Relaxed structures: R-3m RbLuSe2(0001) on I-42d CuInSe2(110)

10 cells of RbLuSe2(0001) on 3 of CuInSe2(110), with [1-100] along [1-11]; the film is strained by −0.2% and −2.4% in the plane and +1.0% along its normal. The learned potential PET-MAD placed the film on the substrate, for up to three pairs of terminations. DFT then relaxed up to 6 Å on each side of the interface, with the rest of the substrate held and the rest of the film rigid, and the same atoms of each slab alone.

The interface (33 Cu, 33 In, 30 Lu, 30 Rb and 126 Se atoms), relaxed in r2SCAN+rVV10:
252
Lattice="7.1032 0 0 -0.067 20.0671 0 0 0 60.48" pbc="T T F"
Se 2.552 0.927 6.998
Se 0.162 7.616 6.998
Se 4.876 14.305 6.998
Se 4.715 4.078 7.165
Se 2.325 10.767 7.165
Se 7.038 17.456 7.165
Cu 2.667 3.074 7.886
In 5.195 6.515 7.869
Cu 0.277 9.763 7.886
In 2.805 13.204 7.869
Cu 4.99 16.452 7.886
In 0.415 19.893 7.869
Cu 3.309 0.126 9.107
Cu 0.919 6.815 9.107
Cu 5.632 13.504 9.107
Se 1.193 4.343 9.21
Se 5.906 11.032 9.21
Se 3.516 17.721 9.21
In 5.916 3.265 9.312
In 3.526 9.954 9.312
In 1.136 16.643 9.312
Se 5.732 0.689 9.442
Se 3.342 7.378 9.442
Se 0.952 14.067 9.442
Se 2.285 0.762 11.21
Se 6.998 7.451 11.21
Se 4.608 14.14 11.21
In 2.359 3.377 11.334
Cu 4.705 6.684 11.317
In -0.031 10.066 11.334
Cu 2.314 13.372 11.317
In 4.682 16.756 11.334
Cu 7.028 20.061 11.317
Se 4.801 4.273 11.468
Se 2.411 10.962 11.468
Se 0.021 17.651 11.468
Se 5.988 0.937 13.259
Se 3.598 7.626 13.259
Se 1.207 14.315 13.259
In 3.552 0 13.382
Cu 5.908 3.345 13.382
In 1.161 6.689 13.382
Cu 3.518 10.034 13.382
In 5.875 13.378 13.382
Cu 1.128 16.723 13.382
Se 1.099 4.08 13.506
Se 5.812 10.769 13.506
Se 3.422 17.458 13.506
Se 4.65 4.08 15.304
Se 2.26 10.769 15.304
Se 6.973 17.458 15.304
In 0 0 15.428
Cu 2.357 3.345 15.428
In 4.713 6.689 15.428
Cu -0.034 10.034 15.428
In 2.323 13.378 15.428
Cu 4.68 16.723 15.428
Se 2.436 0.937 15.551
Se 0.046 7.626 15.551
Se 4.759 14.315 15.551
Se 1.241 4.282 17.35
Se 5.954 10.971 17.35
Se 3.564 17.66 17.35
Cu 3.552 0 17.474
In 5.908 3.345 17.474
Cu 1.161 6.689 17.474
In 3.518 10.034 17.474
Cu 5.875 13.378 17.474
In 1.128 16.723 17.474
Se 5.845 0.735 17.597
Se 3.455 7.424 17.597
Se 1.065 14.113 17.597
Se 2.294 0.735 19.396
Se 7.007 7.424 19.396
Se 4.617 14.113 19.396
Cu 0 0 19.519
In 2.357 3.345 19.519
Cu 4.713 6.689 19.519
In -0.034 10.034 19.519
Cu 2.323 13.378 19.519
In 4.68 16.723 19.519
Se 4.793 4.282 19.643
Se 2.403 10.971 19.643
Se 0.012 17.66 19.643
Se 5.988 0.937 21.441
Se 3.598 7.626 21.441
Se 1.207 14.315 21.441
In 3.552 0 21.565
Cu 5.908 3.345 21.565
In 1.161 6.689 21.565
Cu 3.518 10.034 21.565
In 5.875 13.378 21.565
Cu 1.128 16.723 21.565
Se 1.099 4.08 21.688
Se 5.812 10.769 21.688
Se 3.422 17.458 21.688
Se 2.248 10.761 23.439
Se 4.658 4.06 23.484
Se 6.955 17.457 23.457
In 4.692 6.653 23.602
In 2.288 13.364 23.609
In 7.012 20.06 23.607
Se 2.408 0.956 23.744
Cu 2.339 3.397 23.718
Se 0.014 7.654 23.741
Cu 7.054 10.068 23.656
Se 4.715 14.348 23.726
Cu 4.649 16.779 23.701
Se 1.213 4.52 25.55
In 3.627 10.021 25.53
Se 5.925 11.17 25.48
Se 3.525 17.862 25.549
In 1.175 16.81 25.617
Se 5.783 0.784 25.744
In 6.01 3.409 25.653
Se 0.981 14.191 25.722
Se 3.426 7.429 25.773
Cu 3.323 0.242 25.914
Cu 0.941 6.976 25.888
Cu 5.622 13.624 25.858
In 2.834 2.764 26.66
In 0.303 9.534 26.819
In 5.067 16.189 26.807
Cu 2.754 13.245 26.926
Cu 5.064 6.415 27.148
Cu 0.256 19.839 27.079
Se 2.361 10.954 27.576
Se 4.803 4.168 27.823
Se 7.043 17.6 27.762
Se 2.223 0.644 28.048
Se 7.008 7.34 28.028
Se 4.649 13.996 28.019
Rb 5.13 0.987 30.007
Rb 2.179 4.683 30.158
Rb 2.466 8.763 30.211
Rb 2.403 17.076 30.171
Rb 2.175 12.964 30.301
Se 3.606 2.816 32.45
Se 3.567 6.8 32.448
Se -0.007 8.864 32.421
Se -0.01 16.913 32.419
Se 3.588 18.974 32.447
Se 0.084 0.852 32.471
Se -0.013 4.838 32.462
Se 3.537 10.887 32.455
Se 7.034 12.893 32.498
Se 3.539 14.927 32.461
Lu 4.763 8.861 33.939
Lu 4.765 16.926 33.949
Lu 4.833 0.856 34.022
Lu 1.242 2.85 33.975
Lu 4.779 4.837 33.974
Lu 1.191 6.861 33.961
Lu 1.165 10.872 33.972
Lu 4.723 12.897 33.982
Lu 1.165 14.911 33.979
Lu 1.201 18.914 33.95
Se 2.454 0.848 35.547
Se 2.421 4.861 35.539
Se 5.952 6.868 35.529
Se 2.403 8.864 35.521
Se 5.92 10.868 35.534
Se 2.37 12.892 35.542
Se 5.922 14.914 35.54
Se 2.4 16.916 35.524
Se 5.958 18.904 35.543
Se 5.999 2.864 35.562
Rb 0.093 0.854 37.964
Rb 3.638 2.861 37.964
Rb 0.08 4.868 37.964
Rb 3.624 6.874 37.964
Rb 0.066 8.881 37.964
Rb 3.611 10.888 37.964
Rb 0.053 12.895 37.964
Rb 3.598 14.901 37.964
Rb 0.039 16.908 37.964
Rb 3.584 18.915 37.964
Se 4.823 0.854 40.402
Se 1.265 2.861 40.402
Se 4.81 4.867 40.402
Se 1.252 6.874 40.402
Se 4.796 8.881 40.402
Se 1.238 10.887 40.402
Se 4.783 12.894 40.402
Se 1.225 14.901 40.402
Se 4.77 16.907 40.402
Se 1.211 18.914 40.402
Lu 2.461 0.854 41.95
Lu 6.006 2.861 41.95
Lu 2.448 4.868 41.95
Lu 5.993 6.875 41.95
Lu 2.434 8.881 41.95
Lu 5.979 10.888 41.95
Lu 2.421 12.895 41.95
Lu 5.966 14.901 41.95
Lu 2.408 16.908 41.95
Lu 5.953 18.915 41.95
Se 0.098 0.854 43.496
Se 3.643 2.861 43.496
Se 0.085 4.868 43.496
Se 3.629 6.874 43.496
Se 0.071 8.881 43.496
Se 3.616 10.888 43.496
Se 0.058 12.895 43.496
Se 3.603 14.901 43.496
Se 0.044 16.908 43.496
Se 3.589 18.915 43.496
Rb 4.828 0.854 45.934
Rb 1.27 2.861 45.934
Rb 4.815 4.868 45.934
Rb 1.257 6.874 45.934
Rb 4.802 8.881 45.934
Rb 1.243 10.888 45.934
Rb 4.788 12.895 45.934
Rb 1.23 14.901 45.934
Rb 4.775 16.908 45.934
Rb 1.216 18.915 45.934
Se 2.482 0.857 48.32
Se 6.035 2.863 48.309
Se 2.468 4.871 48.32
Se 6.021 6.877 48.309
Se 2.455 8.884 48.32
Se 6.008 10.89 48.309
Se 2.441 12.898 48.32
Se 5.995 14.904 48.309
Se 2.428 16.911 48.32
Se 5.981 18.917 48.309
Lu 0.109 0.856 49.882
Lu 3.692 2.865 49.883
Lu 0.095 4.869 49.882
Lu 3.678 6.878 49.883
Lu 0.082 8.882 49.882
Lu 3.665 10.892 49.883
Lu 0.069 12.896 49.882
Lu 3.651 14.905 49.883
Lu 0.055 16.909 49.882
Lu 3.638 18.918 49.883
Se 4.896 0.859 51.441
Se 1.297 2.865 51.437
Se 4.883 4.873 51.441
Se 1.283 6.879 51.437
Se 4.869 8.886 51.441
Se 1.27 10.892 51.437
Se 4.856 12.9 51.441
Se 1.257 14.906 51.437
Se 4.843 16.913 51.441
Se 1.243 18.919 51.437
Rb 2.543 0.861 53.581
Rb 2.53 4.874 53.581
Rb 2.517 8.887 53.581
Rb 2.503 12.901 53.581
Rb 2.49 16.914 53.581

The strained slab of R-3m RbLuSe2(0001) alone (30 Lu, 30 Rb and 60 Se atoms), relaxed in r2SCAN+rVV10:
120
Lattice="7.1032 0 0 -0.067 20.0671 0 0 0 38.4" pbc="T T F"
Rb 4.991 0.871 7.573
Rb 2.346 8.834 7.638
Rb 2.333 12.9 7.639
Rb 2.292 4.674 7.653
Rb 2.277 17.049 7.652
Se 7.085 4.834 9.746
Se 3.572 6.821 9.725
Se -0.025 8.86 9.724
Se 3.564 10.872 9.733
Se -0.037 12.885 9.725
Se 3.549 14.92 9.727
Se -0.051 16.911 9.741
Se 0.08 0.841 9.779
Se 3.612 2.796 9.781
Se 3.565 18.956 9.773
Lu 1.222 2.848 11.297
Lu 4.78 4.846 11.29
Lu 1.181 6.86 11.271
Lu 4.764 8.859 11.269
Lu 1.164 10.874 11.27
Lu 4.752 12.89 11.27
Lu 1.156 14.89 11.27
Lu 4.745 16.905 11.285
Lu 1.173 18.902 11.29
Lu 4.824 0.841 11.389
Se 2.417 4.863 12.823
Se 5.947 6.864 12.826
Se 2.398 8.867 12.806
Se 5.926 10.876 12.817
Se 2.385 12.885 12.806
Se 5.922 14.89 12.824
Se 2.38 16.892 12.819
Se 2.433 0.842 12.853
Se 5.987 2.867 12.865
Se 5.937 18.886 12.862
Rb 0.088 0.847 15.258
Rb 3.633 2.854 15.258
Rb 0.075 4.861 15.258
Rb 3.62 6.867 15.258
Rb 0.061 8.874 15.258
Rb 3.606 10.881 15.258
Rb 0.048 12.887 15.258
Rb 3.593 14.894 15.258
Rb 0.035 16.901 15.258
Rb 3.58 18.907 15.258
Se 4.818 0.847 17.697
Se 1.26 2.853 17.697
Se 4.805 4.86 17.697
Se 1.247 6.867 17.697
Se 4.792 8.873 17.697
Se 1.233 10.88 17.697
Se 4.778 12.887 17.697
Se 1.22 14.893 17.697
Se 4.765 16.9 17.697
Se 1.207 18.907 17.697
Lu 2.457 0.847 19.244
Lu 6.001 2.854 19.244
Lu 2.443 4.861 19.244
Lu 5.988 6.867 19.244
Lu 2.43 8.874 19.244
Lu 5.975 10.881 19.244
Lu 2.416 12.887 19.244
Lu 5.961 14.894 19.244
Lu 2.403 16.901 19.244
Lu 5.948 18.908 19.244
Se 0.093 0.847 20.791
Se 3.638 2.854 20.791
Se 0.08 4.861 20.791
Se 3.625 6.867 20.791
Se 0.066 8.874 20.791
Se 3.611 10.881 20.791
Se 0.053 12.887 20.791
Se 3.598 14.894 20.791
Se 0.04 16.901 20.791
Se 3.584 18.907 20.791
Rb 4.824 0.847 23.229
Rb 1.265 2.854 23.229
Rb 4.81 4.861 23.229
Rb 1.252 6.867 23.229
Rb 4.797 8.874 23.229
Rb 1.239 10.881 23.229
Rb 4.783 12.887 23.229
Rb 1.225 14.894 23.229
Rb 4.77 16.901 23.229
Rb 1.212 18.907 23.229
Se 2.477 0.85 25.615
Se 6.03 2.856 25.604
Se 2.463 4.863 25.615
Se 6.016 6.869 25.604
Se 2.45 8.877 25.615
Se 6.003 10.883 25.604
Se 2.437 12.89 25.615
Se 5.99 14.896 25.604
Se 2.423 16.904 25.615
Se 5.976 18.91 25.604
Lu 0.104 0.848 27.177
Lu 3.687 2.857 27.178
Lu 0.091 4.862 27.177
Lu 3.673 6.871 27.178
Lu 0.077 8.875 27.177
Lu 3.66 10.884 27.178
Lu 0.064 12.889 27.177
Lu 3.647 14.898 27.178
Lu 0.05 16.902 27.177
Lu 3.633 18.911 27.178
Se 4.891 0.852 28.736
Se 1.292 2.858 28.732
Se 4.878 4.865 28.736
Se 1.278 6.872 28.732
Se 4.865 8.879 28.736
Se 1.265 10.885 28.732
Se 4.851 12.892 28.736
Se 1.252 14.899 28.732
Se 4.838 16.906 28.736
Se 1.238 18.912 28.732
Rb 2.539 0.853 30.876
Rb 2.525 4.867 30.876
Rb 2.512 8.88 30.876
Rb 2.498 12.894 30.876
Rb 2.485 16.907 30.876
